Relaxed crystal structures

Ta6InSn (Pm-3), relaxed in r2SCAN:
{"group": "Pm-3", "cell": {"a": 5.298}, "sites": [["In", "1a", 0, 0, 0], ["Sn", "1b", 0.5, 0.5, 0.5], ["Ta", "6f", 0.2503, 0, 0.5]]}

Ta4InSnB4 (P-6m2), relaxed in r2SCAN:
{"group": "P-6m2", "cell": {"a": 3.173, "c": 15.411}, "sites": [["In", "1c", "1/3", "2/3", 0], ["Sn", "1d", "1/3", "2/3", 0.5], ["Ta", "2g", 0, 0, 0.1557], ["Ta", "2g", 0, 0, 0.3507], ["B", "2h", "1/3", "2/3", 0.2527], ["B", "2i", "2/3", "1/3", 0.2525]]}

Hf2Ir4InSn (P4/mmm), relaxed in r2SCAN:
{"group": "P4/mmm", "cell": {"a": 4.747, "c": 6.057}, "sites": [["In", "1a", 0, 0, 0], ["Sn", "1d", 0.5, 0.5, 0.5], ["Hf", "1b", 0, 0, 0.5], ["Hf", "1c", 0.5, 0.5, 0], ["Ir", "4i", 0, 0.5, 0.2517]]}

Hf2Pt4InSn (P-3m1), relaxed in r2SCAN:
{"group": "P-3m1", "cell": {"a": 4.458, "c": 8.607}, "sites": [["In", "1a", 0, 0, 0], ["Sn", "1b", 0, 0, 0.5], ["Hf", "2d", "1/3", "2/3", 0.2439], ["Pt", "2d", "1/3", "2/3", 0.5894], ["Pt", "2d", "1/3", "2/3", 0.9083]]}

Ta8InSn (R-3m), relaxed in r2SCAN:
{"group": "R-3m", "cell": {"a": 4.74, "c": 28.76}, "sites": [["In", "3a", 0, 0, 0], ["Sn", "3b", 0, 0, 0.5], ["Ta", "6c", 0, 0, 0.1024], ["Ta", "6c", 0, 0, 0.2036], ["Ta", "6c", 0, 0, 0.2971], ["Ta", "6c", 0, 0, 0.3981]]}

Th2Pt4InSn (P-3m1), relaxed in r2SCAN:
{"group": "P-3m1", "cell": {"a": 4.623, "c": 9.321}, "sites": [["In", "1a", 0, 0, 0], ["Sn", "1b", 0, 0, 0.5], ["Th", "2d", "1/3", "2/3", 0.2482], ["Pt", "2d", "1/3", "2/3", 0.5903], ["Pt", "2d", "1/3", "2/3", 0.9139]]}

Pt6InSn (P4/mmm), relaxed in PBEsol:
{"group": "P4/mmm", "cell": {"a": 3.997, "c": 7.998}, "sites": [["In", "1a", 0, 0, 0], ["Sn", "1b", 0, 0, 0.5], ["Pt", "1c", 0.5, 0.5, 0], ["Pt", "1d", 0.5, 0.5, 0.5], ["Pt", "4i", 0, 0.5, 0.2503]]}

Ir2Pt4InSn (P4/mmm), relaxed in r2SCAN:
{"group": "P4/mmm", "cell": {"a": 3.952, "c": 8.156}, "sites": [["In", "1a", 0, 0, 0], ["Sn", "1b", 0, 0, 0.5], ["Ir", "1c", 0.5, 0.5, 0], ["Ir", "1d", 0.5, 0.5, 0.5], ["Pt", "4i", 0, 0.5, 0.2496]]}

Ir2Pt4InSn (P4/mmm), relaxed in PBEsol:
{"group": "P4/mmm", "cell": {"a": 3.934, "c": 8.118}, "sites": [["In", "1a", 0, 0, 0], ["Sn", "1b", 0, 0, 0.5], ["Ir", "1c", 0.5, 0.5, 0], ["Ir", "1d", 0.5, 0.5, 0.5], ["Pt", "4i", 0, 0.5, 0.2495]]}

Nb6InSn (Pm-3), relaxed in PBEsol:
{"group": "Pm-3", "cell": {"a": 5.26}, "sites": [["In", "1a", 0, 0, 0], ["Sn", "1b", 0.5, 0.5, 0.5], ["Nb", "6f", 0.2534, 0, 0.5]]}

Hf2Ir4InSn (P4/mmm), relaxed in PBEsol:
{"group": "P4/mmm", "cell": {"a": 4.229, "c": 7.432}, "sites": [["In", "1a", 0, 0, 0], ["Sn", "1d", 0.5, 0.5, 0.5], ["Hf", "1b", 0, 0, 0.5], ["Hf", "1c", 0.5, 0.5, 0], ["Ir", "4i", 0, 0.5, 0.2522]]}

HfPt15In2Sn2 (P4/mmm), relaxed in r2SCAN:
{"group": "P4/mmm", "cell": {"a": 4.018, "c": 20.067}, "sites": [["Hf", "1a", 0, 0, 0], ["In", "2g", 0, 0, 0.1993], ["Sn", "2g", 0, 0, 0.3984], ["Pt", "1c", 0.5, 0.5, 0], ["Pt", "2h", 0.5, 0.5, 0.1993], ["Pt", "2h", 0.5, 0.5, 0.4004], ["Pt", "4i", 0, 0.5, 0.0975], ["Pt", "4i", 0, 0.5, 0.2997], ["Pt", "2e", 0, 0.5, 0.5]]}

Th2Pt2Au2InSn (P-3m1), relaxed in PBEsol:
{"group": "P-3m1", "cell": {"a": 4.673, "c": 9.224}, "sites": [["In", "1a", 0, 0, 0], ["Sn", "1b", 0, 0, 0.5], ["Th", "2d", "1/3", "2/3", 0.2577], ["Pt", "2d", "1/3", "2/3", 0.5877], ["Au", "2d", "1/3", "2/3", 0.9042]]}

ThPt15In2Sn2 (P4/mmm), relaxed in r2SCAN:
{"group": "P4/mmm", "cell": {"a": 4.076, "c": 20.162}, "sites": [["Th", "1a", 0, 0, 0], ["In", "2g", 0, 0, 0.2062], ["Sn", "2g", 0, 0, 0.4008], ["Pt", "1c", 0.5, 0.5, 0], ["Pt", "2h", 0.5, 0.5, 0.2069], ["Pt", "2h", 0.5, 0.5, 0.4028], ["Pt", "4i", 0, 0.5, 0.1072], ["Pt", "4i", 0, 0.5, 0.3047], ["Pt", "2e", 0, 0.5, 0.5]]}

ThPt15In2Sn2 (R-3m), relaxed in r2SCAN:
{"group": "R-3m", "cell": {"a": 5.746, "c": 35.161}, "sites": [["Th", "3a", 0, 0, 0], ["In", "6c", 0, 0, 0.3994], ["Sn", "6c", 0, 0, 0.1976], ["Pt", "9e", 0.5, 0, 0], ["Pt", "18h", 0.498, 0.502, 0.402], ["Pt", "18h", 0.499, 0.501, 0.1998]]}

ThPt15In2Sn2 (P2/m), relaxed in r2SCAN:
{"group": "P2/m", "cell": {"a": 9.07, "b": 4.081, "c": 9.063, "beta": 90.1}, "sites": [["Th", "1a", 0, 0, 0], ["In", "2m", 0.3967, 0, 0.7973], ["Sn", "2m", 0.2082, 0, 0.3973], ["Pt", "2m", 0.3078, 0, 0.1017], ["Pt", "2m", 0.901, 0, 0.3097], ["Pt", "1g", 0.5, 0, 0.5], ["Pt", "2n", 0.2058, 0.5, 0.8937], ["Pt", "2n", 0.1061, 0.5, 0.2081], ["Pt", "1e", 0.5, 0.5, 0], ["Pt", "1f", 0, 0.5, 0.5], ["Pt", "2n", 0.409, 0.5, 0.299], ["Pt", "2n", 0.7018, 0.5, 0.408]]}
